Relaxed structures: YSc0.25In0.75O3/NaTa0.75Sb0.25O3 on Sr0.5Pb0.5TiO3(001)

Each layer is strained to the substrate's lattice, and an alloy is one ordered cell. In a superlattice, the layers' middles were held while the interfaces relaxed.

A superlattice of the two layers (In10Na11O72Sb3Sc3Ta8Y13), relaxed in r2SCAN:
120
Lattice="5.544 0 0 0 5.544 0 -0.0434 0.0414 48.0051" pbc="T T T"
Ta 5.471 5.456 0.002
O 3.796 0.794 0.177
O 4.733 3.674 0.184
O 0.393 0.093 1.885
Na 0.023 2.634 2.049
O 2.306 2.933 1.988
Na 2.746 5.397 2.044
O 4.012 1.247 3.568
O 4.334 4.022 3.597
Sb 2.77 2.788 3.848
Ta 0.003 0.011 3.871
O 1.225 1.552 4.157
O 1.545 4.348 4.179
Na 2.743 0.132 5.796
O 3.171 2.713 5.786
Na 0.03 2.889 5.789
O 5.153 5.511 5.794
O 1.536 4.31 7.448
O 1.235 1.541 7.454
Ta 2.772 2.777 7.723
Ta 0 5.549 7.723
O 4.007 1.243 7.997
O 4.308 4.013 7.991
O 0.387 0.059 9.654
Na 5.509 2.669 9.651
O 2.364 2.844 9.657
Na 2.802 5.439 9.651
O 4.009 1.248 11.289
O 4.306 4.018 11.292
Sb 2.772 2.779 11.584
Ta 0 5.551 11.584
O 1.238 1.54 11.875
O 1.535 4.311 11.878
Na 2.742 0.119 13.516
O 3.18 2.714 13.511
Na 0.034 2.889 13.517
O 5.157 5.5 13.514
O 1.24 1.553 15.176
O 1.537 4.316 15.158
Ta 2.765 2.78 15.434
Ta -0.002 5.544 15.45
O 4.014 1.264 15.73
O 4.301 4.028 15.707
Na 5.526 2.636 17.287
Na 2.783 5.436 17.313
O 0.426 0.06 17.36
O 2.33 2.884 17.388
O 3.979 1.184 18.92
O 4.405 3.956 18.867
Sb 2.816 2.819 19.287
Ta 5.485 5.55 19.299
O 1.274 1.513 19.636
O 1.667 4.408 19.715
O 3.352 2.576 21.125
O 4.939 5.39 21.137
Na 0.061 2.994 21.301
Y 2.668 0.363 21.359
O 1.202 1.616 22.61
O 1.923 4.617 22.903
In 0.083 5.529 23.326
In 2.742 2.788 23.351
O 3.909 1.113 23.818
O 4.489 3.885 23.963
Y 2.905 5.247 25.29
O 0.783 0.383 25.378
Y 5.416 2.476 25.4
O 2.013 3.135 25.422
O 3.835 1.144 26.742
O 4.429 3.866 26.833
In -0.016 0.027 27.41
Sc 2.767 2.8 27.41
O 1.105 1.72 27.994
O 1.682 4.444 28.035
Y 2.621 0.344 29.445
O 3.524 2.445 29.417
Y 0.117 3.116 29.42
O 4.746 5.217 29.474
O 1.07 1.703 30.855
O 1.676 4.477 30.88
In 2.755 2.796 31.532
In -0.017 5.568 31.532
O 3.834 1.115 32.185
O 4.44 3.889 32.21
O 0.755 0.378 33.59
Y 5.4 2.48 33.638
O 1.993 3.141 33.641
Y 2.877 5.248 33.618
O 3.806 1.131 35.055
O 4.418 3.863 35.081
Sc 2.748 2.8 35.651
In -0.024 5.572 35.651
O 1.079 1.738 36.22
O 1.691 4.47 36.246
Y 2.62 0.353 37.683
O 3.504 2.46 37.661
Y 0.096 3.121 37.664
O 4.742 5.223 37.712
O 1.058 1.707 39.096
O 1.663 4.478 39.119
In 2.741 2.797 39.777
In -0.026 5.569 39.773
O 3.833 1.124 40.443
O 4.42 3.898 40.471
O 0.762 0.373 41.835
Y 5.378 2.469 41.888
O 1.977 3.133 41.895
Y 2.886 5.236 41.875
O 3.823 1.11 43.315
O 4.413 3.843 43.353
Sc 2.722 2.77 43.902
In 0.008 5.539 43.885
O 1.083 1.694 44.517
O 1.697 4.439 44.524
O 3.441 2.462 45.894
Y 2.639 0.31 45.986
Y 0.064 3.058 45.972
O 4.833 5.245 45.99
O 1.032 1.486 47.382
O 1.543 4.4 47.368
In 2.795 2.776 47.994
